Relaxed structures from a DFT study of an O vacancy near the interface of amorphous SiO2 on amorphous InGaZnO4 (model 2)

They can include metastable forms and reference structures, such as a clean host or a free molecule. Learned potentials proposed many of the starting structures, and made any amorphous part.

A periodic cell (Ga40In40O299Si70Zn40, charge +1, net moment 1 μB), relaxed in HSE06:
489
Lattice="11 11 0 -11 11 0 0 0 26.7144" pbc="T T T"
In -2.654 5.679 0.047
In -2.667 16.681 0.023
In 0.001 9.032 0.067
O -7.454 9.078 0.11
O 3.539 9.057 0.133
O -4.037 12.4 0.149
O 6.945 12.401 0.14
In -0.007 20.058 0.064
Zn -1.974 12.151 0.212
Zn 9.009 12.152 0.204
O -3.78 3.892 0.533
O -3.768 14.888 0.526
Zn -0.297 3.512 0.62
Zn -0.267 14.514 0.587
O -4.274 6.861 0.73
O 6.718 6.861 0.73
O -4.183 9.424 0.909
O 6.826 9.434 0.904
Zn -5.114 11.087 0.941
Zn 5.868 11.084 0.923
O -1.248 10.551 0.979
O 9.751 10.567 0.992
Ga 2.551 10.522 1.101
Ga -8.44 10.553 1.084
Zn 2.68 7.567 1.229
Zn 2.7 18.587 1.185
O -1.208 7.855 1.347
O -1.203 18.889 1.356
Zn 2.335 2.604 1.704
O 3.971 6.252 1.72
Zn 2.378 13.57 1.713
O 3.983 17.29 1.711
O -1.505 2.396 1.752
O 1.468 9.179 1.815
O -6.76 11.015 1.808
O 4.231 11.027 1.804
O -1.457 13.413 1.773
O 1.489 20.183 1.773
O 0.973 4.085 2.035
O 1.02 15.091 1.996
O -1.945 16.341 2.033
O -1.95 5.324 2.061
O -9.353 11.88 2.14
O 1.642 11.867 2.144
Zn -0.272 6.529 2.331
In -2.48 9.231 2.257
In 8.51 9.247 2.272
Zn -0.272 17.547 2.308
Zn -0.44 0.763 2.429
Zn -0.427 11.726 2.424
In -3.109 3.421 2.592
In -5.243 6.662 2.586
In 5.735 6.66 2.588
In -3.092 14.436 2.578
O 1.506 6.835 2.949
O -7.515 14.338 3.007
O 3.517 14.354 2.993
O 1.499 17.849 2.979
In 2.862 5.272 3.222
In 2.864 16.276 3.173
O 7.454 7.653 3.443
O -4.378 13.035 3.392
O 6.602 13.04 3.432
O -3.519 7.643 3.452
Ga -6.43 10.288 3.494
Ga 4.557 10.28 3.486
O -2.056 10.813 3.529
O -4.248 5.081 3.642
Ga 1.64 8.59 3.64
O 8.928 10.82 3.551
O -4.236 16.079 3.64
Ga 1.639 19.624 3.573
O 3.536 8.772 3.738
In 0.067 14.58 3.744
In 0.078 3.63 3.838
Ga -2.498 5.976 3.804
O -7.482 8.791 3.773
O -4.632 10.209 3.767
O 6.351 10.203 3.787
Ga -2.514 17.002 3.766
Zn -6.174 13.43 4.024
Zn 4.799 13.419 4.066
O 0.154 1.649 4.233
Zn 1.919 11.813 4.235
Zn -9.052 11.9 4.22
O 0.18 12.636 4.238
O -1.858 4.042 4.38
O 4.457 6.274 4.429
O -0.917 6.681 4.414
Ga -3.615 11.676 4.409
O -1.828 15.066 4.352
O 4.432 17.287 4.423
O -0.948 17.749 4.359
O -10.017 10.069 4.545
O 3.844 11.636 4.518
O -7.115 11.653 4.524
Ga 7.353 11.671 4.451
O 0.92 10.008 4.622
O 1.543 4.648 5.1
Zn -4.085 8.696 5.106
Zn 6.865 8.68 5.121
Zn -0.895 11.088 5.147
Zn 10.088 11.1 5.143
O 1.512 15.661 5.061
Ga -5.252 16.159 5.339
Ga 5.737 16.166 5.322
Ga 3.715 7.725 5.468
Ga -7.266 7.757 5.453
O 1.789 7.789 5.55
O -2.352 12.337 5.634
O -6.428 14.672 5.606
O 4.537 14.714 5.63
O 1.711 18.838 5.612
O 8.632 12.311 5.688
O -5.932 9.036 5.963
O 5.022 9.012 5.998
In 0.258 17.261 5.965
Ga 2.772 3.623 6.15
In 0.254 6.351 6.116
O -4.369 6.722 6.141
O -2.662 9.568 6.104
O 8.272 9.578 6.125
O 6.652 6.735 6.159
O 6.148 11.992 6.228
Ga 2.742 14.685 6.166
O -4.791 11.987 6.26
O -8.682 12.816 6.274
O 2.4 12.875 6.341
Ga 1.25 20.563 6.343
In -2.002 3.228 6.393
O -3.955 4.224 6.386
In -1.957 14.233 6.361
O -3.922 15.236 6.394
Ga 1.102 9.496 6.474
In -6.624 11.088 6.529
In 4.297 11.083 6.538
O 0.026 11.004 6.929
O 0.033 21.851 6.931
O 3.942 6.67 7.035
O -1.41 16.291 7.008
O 3.925 17.773 7.044
O -1.449 5.283 7.089
Ga -3.261 5.779 7.315
O -8.229 9.904 7.271
O 2.694 9.899 7.285
Zn -3.107 11.393 7.288
Zn 7.786 11.401 7.322
Zn -4.812 13.716 7.28
Zn 6.121 13.716 7.258
Ga -3.213 16.8 7.304
Ga 0.874 1.459 7.42
O -0.178 2.952 7.419
O -0.124 8.336 7.447
Ga 0.912 12.519 7.427
O -0.117 14.037 7.381
Zn 5.537 7.72 7.506
Zn -5.42 7.766 7.489
Ga -1.947 8.828 7.586
Ga -1.961 19.892 7.601
O 2.799 4.108 7.91
O 2.627 15.286 7.907
O -2.926 13.287 8.124
O 7.991 13.288 8.145
O 0.943 17.359 8.116
O 1.039 6.084 8.168
O -2.787 7.378 8.327
O -2.602 18.345 8.326
Ga 2.942 5.952 8.374
Ga 2.912 17.102 8.385
Zn -0.06 15.604 8.53
Zn -0.079 4.509 8.6
O 4.501 11.528 8.602
O -6.571 11.654 8.606
O -2.623 10.113 8.787
O 8.294 10.121 8.818
Zn -7.687 13.5 8.891
Zn 3.272 13.71 8.921
O 5.289 14.119 8.948
O -5.571 14.108 9.005
O -3.817 16.323 9.049
O -3.835 5.249 9.056
O 5.417 8.653 9.104
O -5.569 8.754 9.059
O -9.371 12.426 9.095
O 1.693 12.542 9.1
Ga 0.64 7.821 9.232
In -7.411 9.746 9.199
In 3.567 9.677 9.18
Ga 0.682 18.807 9.44
O 2.542 7.734 9.544
O 2.572 18.751 9.608
Ga -2.427 2.698 9.818
O 4.149 5.765 9.817
Ga -2.322 6.186 9.82
Ga -2.361 13.709 9.801
O 4.137 16.792 9.813
Ga -5.339 15.697 9.905
Ga 5.618 15.678 9.903
Ga -2.291 17.194 9.856
Zn -1.183 10.584 10.04
O 0.458 20.579 10.032
O -1.53 4.386 10.131
O 0.477 9.574 10.051
Zn 9.752 10.563 10.068
O -1.486 15.414 10.096
O -1.075 1.499 10.181
O -0.711 7.086 10.225
O -1.01 12.518 10.162
In -3.972 8.991 10.309
In 6.969 8.965 10.386
In 5.239 12.344 10.386
In -5.652 12.424 10.397
O -0.664 18.05 10.373
Ga 0.658 1.979 10.532
Ga 0.704 13.015 10.554
O -7.291 13.636 10.849
O 1.037 3.773 10.888
O 3.717 13.678 10.879
O 1.057 14.81 10.937
Ga 3.679 7.072 11.148
O -7.56 10.54 11.079
O 3.461 10.556 11.056
O -3.607 13.172 11.098
O 7.301 13.162 11.087
O -3.157 7.15 11.171
O -3.143 18.141 11.201
Ga 3.698 18.065 11.196
O -4.919 10.677 11.268
O 6.055 10.655 11.328
O -2.301 9.749 11.534
O 8.678 9.737 11.57
Ga 2.741 3.888 11.68
In 1.548 10.108 11.74
Ga 2.746 14.899 11.744
O -5.056 15.76 11.73
O 5.914 15.777 11.726
In -9.467 10.108 11.763
Zn -0.429 4.67 11.91
O -5.728 7.886 11.909
O 5.279 7.876 11.898
Zn -0.403 15.705 11.939
O 0.886 1.088 12.113
O 0.93 12.106 12.123
O 2.994 5.66 12.25
In -1.365 7.954 12.241
O 2.683 8.25 12.275
O 3.003 16.668 12.293
In -1.389 18.951 12.334
O 2.66 19.244 12.304
In -3.408 11.398 12.458
In 7.573 11.42 12.473
Zn -4.053 14.405 12.669
Zn 6.883 14.405 12.664
O -0.244 6.314 12.818
In -4.325 6.43 12.779
In -6.655 9.646 12.779
In 4.353 9.649 12.774
In -4.341 17.419 12.792
O -0.257 17.311 12.924
Zn 1.441 7.042 13.181
Zn 1.439 18.037 13.234
O 0.288 9.061 13.288
O 0.278 20.076 13.309
O 2.6 3.406 13.45
O -4.816 12.855 13.479
O 6.177 12.853 13.513
O 2.62 14.409 13.504
O -0.679 3.458 13.61
O -2.944 4.724 13.551
O -0.657 14.461 13.627
O -2.915 15.737 13.555
O -2.849 7.583 13.83
O -8.579 10.479 13.809
O 2.431 10.463 13.797
In 0.938 2.118 13.888
O -2.048 11.686 13.862
O 8.95 11.68 13.868
In 0.95 13.111 13.914
O -2.886 18.578 13.866
O -5.4 10.497 14.146
O 5.586 10.489 14.175
In 3.447 5.076 14.281
In 3.47 16.082 14.32
O -5.72 6.218 14.424
O 5.263 6.211 14.427
Si 1.119 9.845 14.477
Si 1.117 20.855 14.499
Si -1.844 4.084 14.584
Si -1.821 15.095 14.594
Si -5.388 12.002 14.743
Si 5.602 11.992 14.77
O -10.855 11.059 15.015
O 0.155 11.061 14.988
O 2.154 6.498 15.076
O 2.173 17.501 15.111
Si -1.484 10.962 15.153
Si 9.505 10.96 15.166
O -6.84 12.537 15.228
O 4.15 12.531 15.248
O -2.697 3.007 15.444
Si -2.838 8.094 15.364
O -2.015 9.466 15.354
O 8.964 9.466 15.367
O -2.685 14.015 15.442
Si -2.864 19.096 15.399
O -6.973 8.235 15.62
O 4.006 8.226 15.613
O 1.637 2.444 15.728
Si -5.701 7.235 15.719
Si 5.277 7.229 15.725
O 1.414 8.902 15.745
O -1.154 5 15.752
O 6.573 8.146 15.837
O -4.403 8.152 15.803
O 1.636 13.442 15.761
O -1.144 16.01 15.769
O 1.431 19.907 15.758
Si 2.502 7.761 16.05
O -4.399 12.14 16.029
O 6.588 12.137 16.058
Si -7.84 13.401 16.134
Si 2.525 18.772 16.069
O 3.861 3.977 16.16
Si 3.161 13.404 16.157
O 3.872 14.979 16.182
O -2.161 7.202 16.503
O -1.819 11.765 16.501
O 9.168 11.763 16.514
Si -3.016 12.841 16.492
Si 7.974 12.841 16.505
O -2.171 18.207 16.529
O -5.914 6.218 16.96
O 5.063 6.213 16.964
Si -1.604 5.815 17.081
Si -1.605 16.818 17.098
Si 4.644 4.729 17.429
Si 4.653 15.743 17.445
O 2.531 7.505 17.625
O 2.559 18.518 17.643
O -7.832 12.936 17.665
O 3.186 12.943 17.69
O -5.075 14.885 17.826
O -2.746 5.041 17.919
O 5.925 14.895 17.858
O -2.749 16.034 17.924
O -3.044 13.395 18.004
O 7.959 13.404 18.015
O -0.443 6.168 18.149
O -0.446 17.168 18.166
O 0.756 0.776 18.414
O 0.769 11.777 18.42
Si -3.6 3.819 18.523
Si -3.608 14.809 18.511
O 3.647 4.803 18.666
O 3.647 15.837 18.673
Si -8.974 12.762 18.787
Si 2.039 12.759 18.804
Si 2.574 7.904 19.191
Si 2.582 18.915 19.21
O 1.408 3.176 19.26
O -1.115 9.773 19.252
O 1.424 14.174 19.276
O -1.118 20.77 19.258
O 2.992 9.438 19.447
O -8.005 9.451 19.455
Si -0.127 11.044 19.567
Si 10.865 11.046 19.568
Si -0.145 6.539 19.705
Si -0.138 17.542 19.718
O 1.133 7.514 19.776
O 1.136 18.522 19.78
O 3.651 7.03 19.995
O -8.097 12.074 19.964
O 2.909 12.06 19.979
O 3.651 18.046 20.029
O -3.644 3.857 20.128
O -3.664 14.841 20.115
Si 3.794 5.443 20.155
Si 3.801 16.456 20.17
O -1.07 1.126 20.352
O -1.306 7.424 20.424
O -1.057 12.127 20.352
O -1.299 18.424 20.44
O 0.119 5.136 20.488
Si -8.432 10.601 20.521
Si 2.571 10.581 20.524
O 0.136 16.14 20.5
Si -1.696 8.987 20.591
O -10.028 10.508 20.632
O 0.975 10.495 20.632
Si -1.696 19.986 20.601
Si 1.256 3.988 20.651
Si 1.27 14.989 20.664
O -5.754 16.235 20.751
O 5.258 16.243 20.75
O -3.285 9.05 20.95
O 2.643 4.743 21.031
O 7.715 9.046 20.961
O 2.657 15.743 21.045
Si -4.509 15.439 21.36
Si 6.497 15.443 21.369
O 0.982 2.871 21.784
O -1.167 9.971 21.827
O 9.833 9.974 21.833
Si -1.588 11.582 21.79
Si 9.405 11.583 21.793
O 0.994 13.87 21.795
O -3.207 11.532 21.897
O 7.787 11.527 21.908
O 3.212 10.439 21.969
O -7.789 10.468 21.965
O -3.636 5.468 22.227
Si -3.732 10.005 22.212
Si 7.265 10 22.224
O -3.63 16.469 22.202
O -5.323 9.88 22.293
O 5.675 9.868 22.314
O -5.111 14.245 22.258
O 5.882 14.244 22.253
O -0.954 1.513 22.94
O -0.947 12.508 22.94
Si -6.575 10.602 22.992
Si 4.419 10.594 23.003
Si 0.462 2.27 23.178
Si 0.467 13.264 23.183
O -1.375 4.983 23.403
O -2.176 7.39 23.366
O -6.125 12.101 23.362
O 4.867 12.099 23.354
O -1.376 15.975 23.388
O -2.172 18.383 23.364
Si -2.735 5.87 23.5
Si -2.737 16.863 23.483
Si -5.687 13.62 23.605
Si 5.305 13.619 23.601
O -3.143 9.713 23.704
O 7.858 9.705 23.713
O -9.614 12.229 24.025
O 1.39 12.22 24.029
O 0.472 3.482 24.229
O -7.034 14.362 24.174
O 3.955 14.356 24.169
O 0.471 14.478 24.233
O 0.943 6.004 24.29
O -7.066 9.899 24.347
O 0.939 17.004 24.281
Si -2.118 8.648 24.381
O 3.927 9.91 24.37
Si -2.119 19.637 24.384
Si -0.221 4.896 24.5
Si -0.224 15.894 24.488
O 3.224 7.357 24.792
O -4.543 13.78 24.753
O 6.446 13.789 24.75
O 3.219 18.353 24.792
O -3.467 5.611 24.886
O -0.688 9.154 24.851
O -3.477 16.598 24.862
O -0.691 20.15 24.851
Si -6.977 8.653 25.35
Si 2.069 6.382 25.386
Si 4.018 8.655 25.366
Si 2.061 17.378 25.381
O -5.404 8.288 25.458
O 5.596 8.303 25.465
Si 1.207 1.291 25.647
Si 3.471 3.531 25.698
Si 1.213 12.273 25.652
Si 3.462 14.525 25.693
O -2.822 8.149 25.786
O -2.822 19.127 25.787
O 2.785 4.974 25.901
O 2.773 15.968 25.895
O -0.781 4.909 26.042
O -0.788 15.911 26.029
O -0.211 1.842 26.19
O 2.374 2.392 26.243
O -0.207 12.832 26.188
O 2.375 13.38 26.244
O -9.455 10.836 26.256
O 1.547 10.82 26.265
Si -4.649 13.852 26.368
Si 6.343 13.86 26.367
Si -4.24 8.206 26.54
Si 6.76 8.208 26.545
O 1.324 7.152 26.592
O 1.319 18.144 26.592
O -6.245 14.158 26.66
O 4.746 14.165 26.658

A periodic cell (Ga40In40O299Si70Zn40), relaxed in HSE06:
489
Lattice="11 11 0 -11 11 0 0 0 26.7144" pbc="T T T"
In -2.664 5.672 0.045
In -2.659 16.673 0.046
In -0.01 9.046 0.068
O 3.531 9.048 0.121
O -7.464 9.065 0.12
O -4.063 12.399 0.128
O 6.953 12.386 0.125
In -0.007 20.035 0.078
Zn -1.991 12.148 0.181
Zn 9.006 12.136 0.205
O -3.764 3.875 0.517
O -3.793 14.894 0.54
Zn -0.304 3.504 0.61
Zn -0.265 14.499 0.625
O -4.269 6.86 0.737
O 6.718 6.86 0.73
O -4.184 9.427 0.916
O 6.825 9.432 0.901
Zn -5.123 11.087 0.939
O -1.262 10.557 0.972
O 9.75 10.553 0.997
Zn 5.88 11.091 0.954
Ga -8.444 10.54 1.087
Ga 2.546 10.523 1.078
Zn 2.673 7.566 1.224
Zn 2.68 18.566 1.214
O -1.216 7.866 1.349
O -1.214 18.863 1.36
O -1.499 2.386 1.746
Zn 2.333 2.609 1.689
O 3.965 6.241 1.704
O -1.516 13.389 1.718
Zn 2.382 13.582 1.727
O 3.989 17.29 1.721
O 1.458 9.184 1.799
O -6.764 11.013 1.812
O 4.221 11.02 1.787
O 1.473 20.187 1.781
O 0.972 4.092 2.014
O 0.996 15.054 2.032
O -1.942 5.321 2.051
O -9.351 11.886 2.122
O 1.628 11.872 2.104
O -1.96 16.335 2.053
Zn -0.275 6.531 2.312
In -2.48 9.246 2.268
In 8.506 9.233 2.277
Zn -0.426 0.751 2.419
Zn -0.455 11.781 2.408
Zn -0.272 17.544 2.354
In -3.099 3.415 2.591
In 5.725 6.65 2.581
In -5.249 6.668 2.599
In -3.08 14.432 2.595
O 3.679 14.379 2.815
O 1.501 6.836 2.931
O -7.528 14.332 3.006
O 1.516 17.848 2.951
In 2.858 5.272 3.216
In 2.889 16.244 3.195
O 7.426 7.652 3.446
O -4.382 13.039 3.402
O 6.634 13.013 3.412
O -3.517 7.648 3.453
Ga -6.427 10.281 3.497
Ga 4.536 10.28 3.478
O -2.055 10.835 3.533
O -4.229 5.08 3.636
Ga 1.623 8.592 3.625
O 8.939 10.787 3.574
Ga 1.651 19.606 3.592
O 3.516 8.77 3.706
O 6.334 10.212 3.741
O -4.251 16.075 3.655
In 0.078 3.651 3.822
Ga -2.494 5.981 3.795
O -7.462 8.776 3.753
O -4.628 10.213 3.778
Ga -2.535 16.998 3.781
In 0.137 14.668 3.889
Zn -6.178 13.433 4.026
Zn 4.818 13.42 3.994
O 0.168 1.672 4.207
Zn 1.9 11.787 4.153
Zn -9.033 11.922 4.2
O 0.19 12.664 4.216
O -1.852 4.047 4.378
O 4.436 6.282 4.42
O -0.915 6.688 4.402
Ga -3.614 11.683 4.421
O -1.826 15.069 4.37
O 4.464 17.283 4.441
O -0.969 17.732 4.371
O -9.998 10.104 4.512
O -7.105 11.648 4.532
Ga 7.352 11.647 4.459
O 3.816 11.658 4.477
O 0.913 10.016 4.608
O 1.759 15.511 4.913
O 1.535 4.665 5.092
Zn -4.095 8.691 5.114
Zn 6.796 8.693 5.091
Zn -0.882 11.153 5.133
Zn 10.126 11.158 5.125
Ga -5.277 16.166 5.344
Ga 5.767 16.156 5.319
Ga -7.284 7.736 5.46
Ga 3.691 7.733 5.457
O 1.771 7.799 5.535
O -2.358 12.369 5.642
O -6.451 14.686 5.589
O 4.618 14.661 5.614
O 1.727 18.892 5.598
O 8.636 12.315 5.675
O -5.946 9.027 5.966
O 4.97 9.041 5.961
Ga 2.761 3.639 6.143
In 0.251 6.361 6.109
O -2.682 9.58 6.108
Ga 2.819 14.647 6.148
O -4.357 6.728 6.151
O 6.609 6.726 6.174
O 8.099 9.596 6.174
O 6.132 11.98 6.223
O -4.788 11.992 6.279
O -8.685 12.835 6.261
In -0.267 18.005 6.317
Ga 1.29 20.627 6.312
In -1.997 3.227 6.393
O -3.925 4.233 6.4
O 2.479 12.831 6.428
In -1.988 14.286 6.374
O -3.97 15.235 6.429
Ga 1.092 9.516 6.465
In -6.606 11.073 6.539
In 4.228 11.161 6.526
O 0.021 11.031 6.914
O 0.058 21.889 6.908
O 3.932 6.696 7.036
O -1.438 5.298 7.088
O -1.519 16.369 7.141
O 3.924 17.777 7.067
Zn 6.128 13.709 7.236
Ga -3.249 5.793 7.322
O -8.225 9.938 7.297
O 2.681 9.901 7.286
Zn -3.09 11.412 7.289
Zn 7.797 11.357 7.296
Zn -4.813 13.7 7.321
O -0.104 14.08 7.306
Ga 0.887 1.483 7.419
O -0.173 2.971 7.419
O -0.125 8.357 7.443
Ga 0.909 12.546 7.42
Ga -3.346 16.79 7.404
Zn -5.428 7.765 7.498
Zn 5.516 7.793 7.483
Ga -1.966 19.784 7.512
Ga -1.946 8.844 7.579
O 2.796 4.124 7.903
O 2.683 15.231 7.893
O -2.913 13.311 8.137
O 8.004 13.258 8.134
O 1.039 6.102 8.164
O -2.769 7.394 8.338
O 0.991 17.354 8.259
Ga 2.942 5.967 8.371
Ga 2.922 17.037 8.375
O -2.872 18.412 8.444
Zn -0.041 15.637 8.46
Zn -0.081 4.53 8.592
O -6.56 11.643 8.622
O 4.423 11.603 8.608
O -2.607 10.134 8.785
O 8.431 10.083 8.771
Zn -7.673 13.522 8.89
Zn 3.297 13.611 8.889
O -5.603 14.083 9.032
O 5.34 14.108 8.955
O -3.828 5.272 9.062
O 5.404 8.714 9.092
O -5.544 8.771 9.061
O -9.354 12.453 9.094
O 1.632 12.547 9.113
O -3.831 16.218 9.143
Ga 0.644 7.835 9.227
In -7.402 9.746 9.218
In 3.554 9.708 9.181
O 2.546 7.744 9.543
Ga 0.754 18.782 9.548
O 2.637 18.789 9.675
Ga -2.409 2.685 9.8
O 4.122 5.75 9.834
Ga -2.309 6.194 9.824
Ga -2.38 13.762 9.818
O 4.136 16.772 9.818
Ga 5.627 15.671 9.899
Ga -2.321 17.192 9.879
O 0.49 9.59 10.042
Zn -1.159 10.61 10.02
Zn 9.836 10.552 10.035
Ga -5.391 15.656 9.97
O 0.548 20.584 10.039
O -1.525 4.386 10.124
O -1.468 15.441 10.123
O -1.05 1.496 10.171
O -0.692 7.088 10.234
In 7.084 8.966 10.232
O -1.049 12.546 10.21
In -3.944 9.001 10.303
O -0.731 18.146 10.346
In -5.701 12.386 10.441
In 5.274 12.352 10.386
Ga 0.672 1.996 10.532
Ga 0.677 13.036 10.572
O 1.034 3.786 10.902
O -7.304 13.652 10.867
O 3.73 13.671 10.864
O 1.065 14.811 10.974
Ga 3.647 7.075 11.15
O -7.507 10.578 11.104
O 3.467 10.567 11.066
O -3.631 13.208 11.107
O 7.334 13.158 11.086
O -3.138 7.161 11.177
O -3.166 18.144 11.232
Ga 3.718 18.071 11.199
O 6.103 10.627 11.251
O -4.882 10.671 11.303
O 8.726 9.744 11.535
O -2.268 9.765 11.524
Ga 2.73 3.902 11.698
In 1.548 10.117 11.746
Ga 2.771 14.9 11.73
O 5.928 15.773 11.725
In -9.421 10.133 11.791
O -5.128 15.751 11.799
Zn -0.438 4.675 11.911
O 5.224 7.842 11.926
O -5.705 7.878 11.907
Zn -0.404 15.709 11.943
O 0.898 1.102 12.113
O 0.917 12.107 12.131
In -1.356 7.964 12.244
O 2.958 5.673 12.268
O 2.641 8.258 12.266
O 3.008 16.678 12.289
In -1.404 18.965 12.34
O 2.701 19.269 12.349
In -3.334 11.447 12.413
In 7.591 11.391 12.431
In 4.362 9.632 12.747
Zn -4.086 14.408 12.707
Zn 6.902 14.396 12.653
O -0.262 6.31 12.836
In -4.311 6.426 12.775
In -6.609 9.64 12.787
In -4.372 17.439 12.798
O -0.238 17.336 12.89
Zn 1.428 7.035 13.182
Zn 1.445 18.072 13.247
O 0.272 9.074 13.299
O 0.292 20.077 13.324
O 2.614 3.411 13.469
O -2.929 4.721 13.545
O -4.798 12.817 13.485
O 6.179 12.839 13.481
O 2.641 14.414 13.498
O -0.668 3.447 13.616
O -0.661 14.472 13.637
O -2.929 15.736 13.575
O -2.848 7.591 13.832
O -8.592 10.524 13.831
O 2.431 10.459 13.802
In 0.959 2.112 13.898
O 8.916 11.643 13.881
O -2.033 11.711 13.875
In 0.957 13.129 13.905
O -2.893 18.582 13.884
O -5.433 10.47 14.212
O 5.581 10.484 14.152
In 3.456 5.089 14.285
In 3.472 16.096 14.31
O -5.712 6.222 14.427
O 5.263 6.22 14.461
Si 1.117 9.848 14.481
Si 1.116 20.871 14.514
Si -1.834 4.077 14.58
Si -1.827 15.098 14.604
Si 5.601 11.989 14.741
Si -5.38 11.985 14.758
O -10.87 11.065 15.028
O 0.162 11.066 15.004
O 2.149 6.5 15.08
O 2.177 17.512 15.12
Si 9.492 10.947 15.178
Si -1.475 10.973 15.16
O 4.152 12.535 15.228
O -6.819 12.565 15.237
O -2.697 3.001 15.432
Si -2.83 8.101 15.365
O 8.985 9.444 15.405
O -2.026 9.483 15.354
Si -2.874 19.093 15.417
O -2.682 14.024 15.471
O -6.961 8.235 15.634
O 3.995 8.235 15.638
O 1.648 2.446 15.742
Si -5.692 7.232 15.726
Si 5.27 7.246 15.749
O -1.15 4.99 15.756
O -4.389 8.138 15.826
O 6.561 8.173 15.85
O 1.403 8.902 15.752
O 1.638 13.452 15.754
O -1.14 16.02 15.77
O 1.446 19.924 15.772
O -4.39 12.132 16.044
O 6.578 12.139 16.039
Si 2.489 7.761 16.055
Si -7.827 13.416 16.142
Si 3.166 13.405 16.142
Si 2.535 18.782 16.078
O 3.863 3.997 16.175
O 3.874 14.98 16.176
O -2.123 7.214 16.493
O -1.808 11.771 16.514
O 9.151 11.757 16.522
Si -3.012 12.838 16.508
Si 7.963 12.84 16.493
O -2.218 18.184 16.555
O -5.91 6.213 16.964
O 5.062 6.237 16.996
Si -1.605 5.815 17.076
Si -1.597 16.815 17.107
Si 4.657 4.743 17.439
Si 4.644 15.742 17.444
O 2.506 7.488 17.63
O -7.816 12.945 17.674
O 3.187 12.935 17.674
O 2.567 18.53 17.654
O -5.047 14.907 17.807
O -2.775 5.054 17.891
O 5.906 14.888 17.877
O -3.051 13.378 18.027
O 7.948 13.413 18
O -2.697 16.008 17.966
O -0.455 6.147 18.162
O -0.423 17.195 18.151
O 0.768 0.78 18.413
O 0.77 11.77 18.415
Si -3.607 3.826 18.514
Si -3.598 14.801 18.523
O 3.676 4.789 18.69
O 3.628 15.845 18.664
Si -8.963 12.768 18.788
Si 2.042 12.753 18.79
Si 2.559 7.897 19.192
Si 2.593 18.919 19.22
O 1.415 3.18 19.261
O -1.111 9.765 19.251
O 1.428 14.168 19.265
O -1.106 20.769 19.252
O 2.975 9.433 19.437
O -7.991 9.454 19.473
Si -0.127 11.041 19.564
Si 10.873 11.049 19.563
Si -0.155 6.529 19.713
Si -0.127 17.547 19.711
O 1.122 7.505 19.787
O 1.147 18.526 19.793
O 3.643 7.031 19.995
O -8.09 12.079 19.968
O 2.915 12.054 19.965
O 3.66 18.043 20.037
O -3.625 3.867 20.12
O -3.687 14.839 20.125
Si 3.797 5.446 20.171
Si 3.798 16.451 20.164
O -1.067 1.126 20.343
O -1.064 12.123 20.342
O -1.315 7.419 20.427
O -1.291 18.424 20.434
O 0.113 5.128 20.499
Si -8.426 10.608 20.531
Si 2.57 10.58 20.517
O 0.138 16.137 20.481
Si -1.7 8.984 20.59
O -10.022 10.513 20.631
O 0.974 10.503 20.635
Si -1.688 19.986 20.594
Si 1.256 3.985 20.656
Si 1.269 14.983 20.653
O 5.257 16.223 20.732
O 5.241 5.256 20.791
O -3.289 9.05 20.946
O 2.638 4.747 21.039
O 7.723 9.043 20.952
O 2.655 15.737 21.04
Si -4.516 15.439 21.377
Si 6.502 15.439 21.359
O 0.986 2.861 21.781
O -1.172 9.972 21.822
O 9.838 9.976 21.824
Si -1.595 11.583 21.783
Si 9.406 11.583 21.784
O 0.984 13.865 21.78
O -3.213 11.531 21.889
O 7.788 11.524 21.893
O 3.221 10.43 21.956
O -7.791 10.483 21.979
O -3.647 5.475 22.222
Si -3.738 10.005 22.21
Si 7.271 9.995 22.216
O 5.897 14.233 22.238
O -3.626 16.456 22.221
O -5.329 9.88 22.292
O 5.682 9.86 22.305
O -5.124 14.236 22.257
O -0.958 1.515 22.931
O -0.957 12.513 22.929
Si -6.575 10.6 23.007
Si 4.426 10.587 22.995
Si 0.459 2.267 23.176
Si 0.463 13.262 23.174
O 4.873 12.093 23.338
O -1.386 4.984 23.395
O -2.185 7.392 23.363
O -6.115 12.094 23.385
O -1.372 15.975 23.4
O -2.173 18.383 23.364
Si -2.745 5.872 23.497
Si -2.731 16.861 23.499
Si -5.693 13.622 23.613
Si 5.317 13.612 23.59
O -3.147 9.715 23.7
O 7.868 9.708 23.704
O -9.62 12.224 24.021
O 1.383 12.211 24.01
O 3.969 14.356 24.15
O 0.465 3.485 24.218
O -7.05 14.357 24.166
O 0.476 14.475 24.221
O 0.931 6.007 24.28
O 0.94 16.996 24.287
Si -2.125 8.648 24.382
O -7.067 9.891 24.355
O 3.934 9.902 24.358
Si -2.116 19.637 24.386
Si -0.231 4.896 24.492
Si -0.221 15.885 24.502
O 6.467 13.774 24.731
O 3.215 7.354 24.778
O -0.694 9.154 24.846
O -4.552 13.809 24.756
O 3.223 18.346 24.79
O -3.476 5.612 24.881
O -3.466 16.605 24.881
O -0.687 20.144 24.857
Si 2.057 6.386 25.377
Si -6.981 8.644 25.363
Si 4.016 8.647 25.358
Si 2.068 17.37 25.384
O -5.406 8.287 25.469
O 5.592 8.29 25.462
Si 1.201 1.28 25.645
Si 1.213 12.272 25.637
Si 3.456 3.532 25.69
Si 3.472 14.515 25.678
O -2.828 8.151 25.785
O -2.826 19.137 25.784
O 2.771 4.976 25.887
O 2.785 15.96 25.886
O -0.79 4.905 26.033
O -0.784 15.892 26.041
O -0.221 1.832 26.177
O 2.36 2.394 26.233
O 1.545 10.813 26.24
O -0.204 12.83 26.176
O 2.383 13.37 26.215
O -9.451 10.831 26.252
Si 6.356 13.846 26.35
Si -4.664 13.862 26.373
Si 6.758 8.207 26.545
O 1.314 7.153 26.583
Si -4.241 8.207 26.55
O 4.762 14.15 26.625
O 1.322 18.139 26.589
O -6.264 14.162 26.655
